Relaxed structures from a DFT study of an interstitial O2 molecule in amorphous InGaZnO4 (cooled at 270 K/ps)

They can include metastable forms and reference structures, such as a clean host or a free molecule. Learned potentials proposed many of the starting structures, and made any amorphous part.

A periodic cell (Ga24In24O98Zn24, charge -2), relaxed in HSE06:
170
Lattice="13.0612 0 0 0 13.0612 0 0 0 13.0612" pbc="T T T"
O 2.12 4.298 0.083
Ga 1.247 2.64 0.201
In 3.62 8.651 0.153
O 9.492 5.958 0.347
O 10.739 0.032 0.444
O 6.567 1.769 0.413
In 7.548 6.865 0.5
O 3.445 10.655 0.475
O 12.543 1.986 0.556
O 8.536 8.829 0.674
O 10.83 10.108 0.684
Ga 11.815 11.63 0.731
Ga 6.649 3.474 0.982
In 11.419 6.086 1.038
O 4.465 6.173 0.964
O 5.739 8.582 0.981
O 7.852 12.127 1.157
In 6.906 10.253 1.46
In 5.794 0.152 1.753
Ga 11.581 1.089 1.93
In 3.279 4.658 1.921
O 11.707 7.887 1.904
O 2.168 12.623 1.99
O 1.803 2.741 2.057
O 5.237 3.862 2.135
O 7.993 3.909 2.163
O 11.51 4.477 2.26
In 9.928 9.038 2.323
O 3.341 8.451 2.404
O 12.144 12.34 2.436
O 6.913 6.728 2.496
Ga 5.081 7.539 2.511
O 5.408 11.293 2.497
Zn 8.648 0.077 2.567
O 4.334 1.324 2.597
O 9.911 1.605 2.647
O 0.999 10.119 2.603
In 3.468 10.571 2.602
Ga 2.569 1.222 2.722
Zn 9.779 3.678 2.708
O 1.523 5.468 2.739
Ga 12.847 8.853 2.994
In 0.247 3.86 3.131
Zn 6.687 4.938 3.167
O 8.168 10.041 3.209
O 6.994 0.716 3.438
O 12.455 1.898 3.433
O 4.233 6.206 3.575
In 0.906 11.955 3.556
Zn 4.871 2.658 3.945
In 2.325 7.079 3.903
Zn 7.565 8.089 3.888
O 11.377 9.735 3.865
O 9.419 7.823 4.02
O 5.72 8.601 4.05
O 0.419 7.722 4.248
Zn 11.122 11.621 4.346
O 9.428 12.512 4.327
O 1.769 0.833 4.366
O 3.291 3.68 4.501
O 2.85 11.298 4.473
In 9.753 1.487 4.796
O 9.693 3.634 4.763
O 6.231 4.1 4.825
In 8.077 10.922 5.118
O 12.677 12.566 5.132
Ga 6.539 0.659 5.209
Ga 0.015 1.503 5.186
O 0.077 3.628 5.257
Ga 10.402 8.758 5.278
O 4.825 1.224 5.44
In 4.561 5.274 5.436
Zn 7.939 3.742 5.679
O 2.7 8.543 5.745
O 2.443 5.956 5.816
O 7.972 1.678 5.95
Ga 5.563 8.692 5.878
In 3.041 0.386 6.047
Zn 11.262 3.824 5.96
Ga 2.958 10.309 6.033
O 9.91 10.404 5.995
In 2.021 3.877 6.14
Zn 13.016 8.053 6.051
O 6.79 12.14 6.134
O 11.335 1.708 6.169
O 11.179 7.484 6.249
O 7.389 9.098 6.245
O 5.374 6.963 6.455
O 4.7 10.16 6.638
O 1.484 1.73 6.716
Zn 13.021 11.722 6.828
O 12.657 9.855 6.876
O 1.99 11.662 6.941
Ga 2.463 7.289 7.095
O 4.138 4.224 7.245
O 7.715 4.476 7.438
O 10.685 4.646 7.623
Zn 5.572 11.624 7.622
O 0.755 7.427 7.727
Zn 10.109 11.302 7.785
Zn 7.914 1.231 7.919
Zn 5.953 3.89 7.945
Zn 10.731 6.655 7.87
Ga 7.994 8.727 7.981
O 3.987 12.992 8.012
O 1.366 4.179 8.162
O 11.769 12.383 8.158
In 10.975 1.268 8.29
O 6.209 2.006 8.252
Zn 5.487 6.759 8.362
O 9.004 7.282 8.439
O 9.098 12.901 8.513
Ga 1.256 2.189 8.56
Ga 9.102 4.275 8.604
O 3.496 6.898 8.568
O 12.504 2.584 8.738
In 0.312 9.263 8.667
O 8.834 10.158 8.709
Zn 12.501 4.526 8.79
O 9.304 2.443 8.915
O 2.403 9.555 8.9
Ga 4.696 1.379 8.954
O 6.457 8.321 8.992
In 3.208 4.735 9.136
In 2.388 11.736 9.073
O 3.115 2.506 9.298
O 1.344 0.554 9.507
O 5.383 5.113 9.51
O 6.026 11.767 9.477
O 11.69 6.112 9.55
O 0.494 11.057 9.99
In 8.044 11.549 10.041
Zn 12.649 12.756 10.014
O 8.622 4.988 10.268
Zn 8.879 6.96 10.329
In 2.805 7.945 10.251
O 12.615 8.74 10.549
O 2.068 5.872 10.562
O 11.362 0.948 10.686
Zn 9.369 1.627 10.738
O 4.941 1.398 10.777
Ga 6.303 8.614 10.814
Zn 2.896 1.21 10.881
Zn 6.6 5.215 10.926
Ga 11.816 7.169 11.005
O 3.129 12.041 11.008
O 4.502 8.951 11.116
O 7.967 0.397 11.28
In 4.997 11.16 11.298
O 10.165 7.937 11.444
O 7.173 7.138 11.476
Ga 0.555 9.97 11.52
O 6.896 10.187 11.52
O 9.525 11.061 11.487
O 0.265 3.392 11.586
Ga 6.258 0.87 11.908
Ga 11.82 2.308 11.904
Ga 1.072 5.112 11.888
O 1.876 8.795 11.926
O 10.096 2.922 11.994
Zn 9.1 4.489 12.229
O 12.638 6.186 12.37
Ga 9.702 9.483 12.359
O 2.144 1.183 12.601
O 7.082 4.696 12.702
O 0.266 11.326 12.742
Zn 9.067 12.497 12.75
O 3.796 6.66 12.842
O 5.439 12.536 12.776
In 2.216 12.209 13.001
